Relaxed structures: In0.8125Ga0.1875As/In0.4375Al0.5625P0.625Sb0.375 on GaAs0.125Sb0.875(001)

Each layer is strained to the substrate's lattice, and an alloy is one quasirandom cell.

Bulk In0.8125Ga0.1875As, strained in its (001) plane (16 As, 3 Ga and 13 In atoms), relaxed in r2SCAN+rVV10:
32
Lattice="8.5588 0 0 0 8.5588 0 0 0 11.9019" pbc="T T T"
Ga 4.296 4.301 0.775
In 8.539 4.297 0.766
In 4.297 8.543 0.777
In 8.535 8.54 0.773
As 2.236 4.282 2.146
As 6.322 4.374 2.231
As 2.145 0.002 2.261
As 6.403 8.458 2.347
In 2.18 2.18 3.72
In 6.382 2.173 3.718
In 2.173 6.382 3.721
Ga 6.38 6.38 3.718
As 8.458 6.403 5.091
As 0.002 2.145 5.178
As 4.375 6.322 5.207
As 4.282 2.236 5.293
Ga 4.301 4.296 6.663
In 8.543 4.297 6.661
In 4.297 8.539 6.673
In 8.54 8.534 6.666
As 2.242 4.293 8.063
As 6.321 4.279 8.093
As 6.409 0.001 8.213
As 2.149 8.552 8.182
In 2.182 2.182 9.67
In 6.383 2.18 9.678
In 2.18 6.383 9.663
In 6.38 6.38 9.671
As 0.001 6.41 11.128
As 8.552 2.149 11.159
As 4.279 6.321 11.248
As 4.293 2.242 11.277

Bulk In0.4375Al0.5625P0.625Sb0.375, strained in its (001) plane (9 Al, 7 In, 10 P and 6 Sb atoms), relaxed in r2SCAN+rVV10:
32
Lattice="8.5588 0 0 0 8.5588 0 0 0 11.4031" pbc="T T T"
Al 4.288 4.254 0.346
In 4.193 0.047 0.527
In 8.538 4.245 0.453
In 0.139 0.056 0.596
Sb 2.282 4.204 2.031
P 2.216 0.107 2.122
Sb 6.26 4.173 2.067
Sb 6.4 0.074 2.19
Al 2.334 2.002 3.562
In 2.307 6.558 3.566
Al 6.197 2.157 3.757
In 6.225 6.367 3.769
Sb 0.033 2.186 4.946
P 4.214 2.09 5.122
Sb 0.054 6.365 5.167
P 4.192 6.454 5.315
Al 4.131 4.239 6.404
Al 4.256 0.029 6.552
Al 0.193 4.204 6.601
In 8.53 0.069 6.733
P 2.277 0.114 7.923
P 2.207 4.152 7.85
Sb 6.401 4.275 7.875
P 6.249 0.015 7.994
Al 2.196 2.139 9.193
In 2.183 6.405 9.183
Al 6.375 2.016 9.298
Al 6.378 6.558 9.313
P 0.037 2.094 10.391
P 4.253 2.207 10.482
P 8.494 6.48 10.519
P 4.351 6.368 10.6

A superlattice of the two layers (12 Al, 24 As, 5 Ga, 31 In, 13 P and 11 Sb atoms), relaxed in r2SCAN:
96
Lattice="8.5588 0 0 0 8.5588 0 0 0 34.9701" pbc="T T T"
Ga 4.251 4.275 0.69
In 4.284 8.557 0.731
In 0.01 4.241 0.933
In 8.517 0.033 1.004
As 2.296 4.249 2.203
As 6.257 4.348 2.217
As 2.207 0.015 2.324
As 6.314 8.471 2.407
In 6.332 2.187 3.748
In 2.203 6.374 3.731
Ga 6.329 6.356 3.712
In 2.227 2.172 3.783
As 8.447 6.393 5.04
As 8.551 2.145 5.148
As 4.372 6.31 5.238
As 4.29 2.236 5.367
In 8.54 4.298 6.623
In 8.533 8.526 6.62
Ga 4.301 4.302 6.687
In 4.3 8.523 6.689
As 2.228 4.297 8.037
As 6.334 4.283 8.069
As 6.425 0 8.187
As 2.133 8.551 8.152
In 2.183 2.187 9.628
In 6.389 2.183 9.633
In 2.181 6.383 9.62
In 6.388 6.381 9.626
As 8.554 2.159 11.099
As 0.004 6.405 11.061
As 4.3 2.251 11.224
As 4.287 6.323 11.186
Ga 4.316 4.314 12.619
In 8.532 4.305 12.595
In 4.3 8.545 12.604
In 8.539 8.539 12.571
As 2.233 4.297 13.943
As 6.341 4.387 14.084
As 6.426 8.456 14.138
As 2.133 8.556 14.051
In 6.419 2.147 15.513
In 2.155 2.183 15.472
In 2.143 6.389 15.511
Ga 6.407 6.42 15.543
As 0.026 2.151 16.987
As 4.27 2.213 16.994
As 4.359 6.37 16.956
As 8.478 6.431 16.955
Al 4.287 4.292 18.277
In 4.229 0.011 18.436
In 0.116 0.019 18.529
In 8.543 4.292 18.491
P 2.229 0.097 20.01
Sb 2.312 4.227 19.986
Sb 6.233 4.19 20.014
Sb 6.396 0.053 20.129
Al 2.346 1.99 21.453
In 2.317 6.583 21.492
Al 6.186 2.152 21.662
In 6.214 6.364 21.715
Sb 0.035 2.19 22.814
P 4.21 2.082 23.018
Sb 0.058 6.367 23.064
P 4.186 6.457 23.238
Al 4.127 4.233 24.287
Al 4.255 0.032 24.437
Al 0.193 4.199 24.471
In 8.528 0.081 24.599
P 2.201 4.147 25.71
Sb 6.402 4.272 25.736
P 6.249 0.015 25.848
P 2.273 0.114 25.776
Al 2.191 2.134 27.026
In 2.177 6.407 27.017
Al 6.373 2.009 27.139
Al 6.376 6.562 27.156
P 0.04 2.077 28.199
P 4.245 2.207 28.292
P 8.495 6.494 28.344
P 4.342 6.37 28.423
Al 4.286 4.248 29.547
In 8.542 4.238 29.617
In 4.168 0.057 29.734
In 0.153 0.065 29.829
Sb 6.286 4.145 31.215
Sb 2.261 4.183 31.197
P 2.224 0.113 31.371
Sb 6.381 0.091 31.36
In 2.299 6.503 32.736
Al 2.326 2.043 32.783
Al 6.213 2.165 32.928
In 6.249 6.35 32.861
Sb 0.01 2.117 34.159
P 4.244 2.213 34.276
Sb 0.027 6.436 34.297
P 4.237 6.325 34.387
